Relaxed surfaces of Sc31S30As10 (P-1)

Miller indices refer to the conventional cell with roughly a = 9.9 Å, b = 13.0 Å, c = 12.2 Å, alpha = 100.2°, beta = 86.7°, gamma = 109.1°. A slab's termination, or an adsorbate's site, needn't be the most stable one. Unless it was free, the lattice is the bulk crystal's, which may come from another functional.

A (11-3) slab (30 As, 90 S and 93 Sc atoms), relaxed in r2SCAN+rVV10:
213
Lattice="18.7448 0 0 5.6061 22.0083 0 0 0 25.1865" pbc="T T F"
S 3.715 8.123 7.495
S 7.505 8.11 7.491
S 14.988 8.153 7.48
S 11.249 8.061 7.557
S 18.758 8.068 7.555
S 9.369 1.932 7.692
S 16.87 1.92 7.701
S 13.128 1.739 8.035
S 1.891 1.767 8.018
S 5.588 1.773 8.02
S 9.498 18.082 8.147
S 16.667 18.146 8.114
Sc 5.598 9.544 8.216
Sc 9.419 9.58 8.222
Sc 13.071 9.585 8.237
Sc 16.91 9.58 8.225
Sc 20.578 9.611 8.24
S 5.456 18.089 8.209
S 20.747 18.078 8.223
As 11.215 11.573 8.292
As 18.735 11.576 8.256
S 13.094 17.948 8.393
Sc 7.575 3.237 8.604
Sc 11.181 3.23 8.593
Sc 15.067 3.238 8.595
Sc 18.664 3.234 8.599
Sc 3.731 3.348 8.619
As 7.485 11.393 8.713
As 3.758 11.431 8.792
As 15.013 11.381 8.799
As 5.628 5.177 9.049
As 13.12 5.151 9.042
Sc 22.484 19.853 9.049
As 1.841 5.175 9.053
As 9.382 5.167 9.103
As 16.877 5.181 9.096
Sc 11.226 19.709 9.099
Sc 14.995 19.871 9.09
Sc 7.481 19.205 9.229
Sc 18.712 19.189 9.228
Sc 22.48 16.912 9.433
Sc 11.095 16.861 9.486
Sc 15.091 16.927 9.48
Sc 13.039 12.862 9.598
Sc 9.345 12.999 9.588
Sc 16.998 12.975 9.617
Sc 20.464 12.969 9.627
Sc 5.717 13.066 9.62
Sc 3.716 6.905 9.712
Sc 7.516 6.904 9.681
Sc 14.974 6.926 9.677
S 5.766 21.085 9.713
S 20.44 21.061 9.721
S 13.073 21.268 9.736
Sc 11.274 6.901 9.762
Sc 18.735 6.939 9.754
S 9.305 21.145 9.755
S 17.012 21.08 9.756
S 14.969 14.584 10.001
S 22.449 14.599 10.087
S 7.532 14.73 10.077
S 11.27 14.576 10.192
Sc 1.851 0.83 10.302
Sc 13.13 0.83 10.31
Sc 5.611 0.864 10.317
S 18.731 14.655 10.259
S 9.312 8.696 10.597
S 13.17 8.696 10.631
S 16.809 8.692 10.597
S 20.676 8.706 10.611
S 5.624 8.75 10.633
S 3.734 2.541 11.076
S 7.446 2.547 11.087
S 11.284 2.525 11.082
S 14.972 2.525 11.082
S 18.786 2.528 11.078
Sc 3.695 10.499 11.314
Sc 7.563 10.478 11.301
Sc 14.998 10.466 11.32
S 14.979 18.584 11.29
S 11.237 18.495 11.391
S 22.477 18.505 11.377
S 7.495 18.442 11.495
S 18.729 18.395 11.546
Sc 9.385 4.24 11.635
Sc 16.87 4.234 11.595
Sc 5.602 4.318 11.637
Sc 13.114 4.292 11.62
Sc 1.889 4.31 11.65
S 5.631 12.186 11.983
S 9.32 12.228 11.981
S 13.183 12.211 12.032
S 16.773 12.213 12.012
S 20.676 12.192 12.027
Sc 20.599 20.158 12.144
Sc 5.665 20.104 12.155
Sc 9.297 20.066 12.179
Sc 16.858 20.118 12.181
Sc 13.146 20.188 12.166
As 7.51 6.009 12.309
As 15.028 6.016 12.331
As 18.731 5.997 12.33
As 3.741 6.048 12.362
As 11.23 5.998 12.363
Sc 14.986 14.037 12.538
Sc 7.53 14.067 12.542
Sc 11.249 13.837 12.649
Sc 18.705 13.807 12.645
Sc 3.745 13.937 12.593
As 22.494 21.826 12.824
As 15.005 21.876 12.823
As 7.503 21.877 12.856
As 11.206 21.858 12.856
As 18.725 21.865 12.878
Sc 5.636 7.716 13.042
Sc 13.089 7.686 13.021
Sc 9.376 7.756 13.006
Sc 16.938 7.809 13.007
Sc 20.57 7.77 13.032
S 16.915 15.646 13.205
S 5.559 15.682 13.159
S 9.462 15.661 13.175
S 13.051 15.663 13.155
S 20.604 15.688 13.203
Sc 15.027 1.548 13.549
Sc 18.74 1.555 13.536
Sc 3.758 1.632 13.592
Sc 7.515 1.574 13.566
Sc 11.243 1.625 13.551
S 7.506 9.479 13.64
S 18.74 9.432 13.691
S 3.758 9.369 13.81
S 14.998 9.379 13.796
S 11.256 9.29 13.896
Sc 11.237 17.408 13.866
Sc 18.672 17.396 13.885
Sc 22.54 17.375 13.872
S 1.843 3.338 14.108
S 5.657 3.341 14.104
S 9.345 3.34 14.105
S 13.183 3.319 14.099
S 16.895 3.325 14.111
S 20.611 19.124 14.553
S 5.559 19.168 14.576
S 9.426 19.182 14.59
S 13.065 19.178 14.555
S 16.923 19.178 14.59
Sc 7.499 5.036 14.876
Sc 15.017 5.002 14.869
Sc 18.778 5.035 14.885
S 7.504 13.219 14.928
S 14.965 13.298 14.995
S 18.703 13.144 15.11
S 3.786 13.275 15.099
S 11.266 13.29 15.185
S 16.93 6.729 15.431
S 9.223 6.794 15.43
Sc 7.5 20.935 15.432
Sc 14.961 20.973 15.425
S 13.161 6.606 15.45
S 5.795 6.813 15.466
S 20.468 6.789 15.474
Sc 11.261 20.948 15.51
Sc 18.719 20.97 15.505
Sc 22.519 20.969 15.474
Sc 20.518 14.808 15.566
Sc 5.771 14.905 15.559
Sc 9.236 14.899 15.57
Sc 16.889 14.875 15.599
Sc 13.196 15.012 15.588
Sc 11.144 10.947 15.706
Sc 15.14 11.013 15.7
Sc 3.754 10.962 15.754
Sc 7.523 8.685 15.959
Sc 18.754 8.669 15.958
As 3.752 0.685 16.091
As 7.509 0.715 16.145
As 11.247 0.699 16.084
As 15 0.689 16.137
As 18.788 0.691 16.133
Sc 3.75 8.021 16.137
Sc 11.24 8.003 16.097
Sc 15.009 8.165 16.087
As 22.477 16.443 16.395
As 11.222 16.493 16.387
As 18.749 16.481 16.474
Sc 16.898 2.518 16.568
Sc 1.965 2.631 16.587
Sc 5.562 2.628 16.592
Sc 9.447 2.635 16.593
Sc 13.054 2.628 16.582
S 13.141 9.926 16.793
As 7.5 16.298 16.931
As 15.02 16.301 16.895
Sc 5.657 18.263 16.946
Sc 13.164 18.289 16.949
S 5.488 9.796 16.963
S 16.737 9.792 17.04
S 20.779 9.785 16.977
Sc 9.325 18.294 16.961
Sc 16.816 18.294 16.965
Sc 20.636 18.33 16.97
S 9.568 9.728 17.072
S 7.501 4.126 17.151
S 15.041 4.092 17.167
S 18.737 4.099 17.168
S 3.759 3.946 17.485
S 11.26 3.934 17.494
S 7.477 19.806 17.631
S 14.985 19.813 17.63
S 11.247 19.721 17.706
S 18.73 19.764 17.695
S 22.52 19.751 17.692
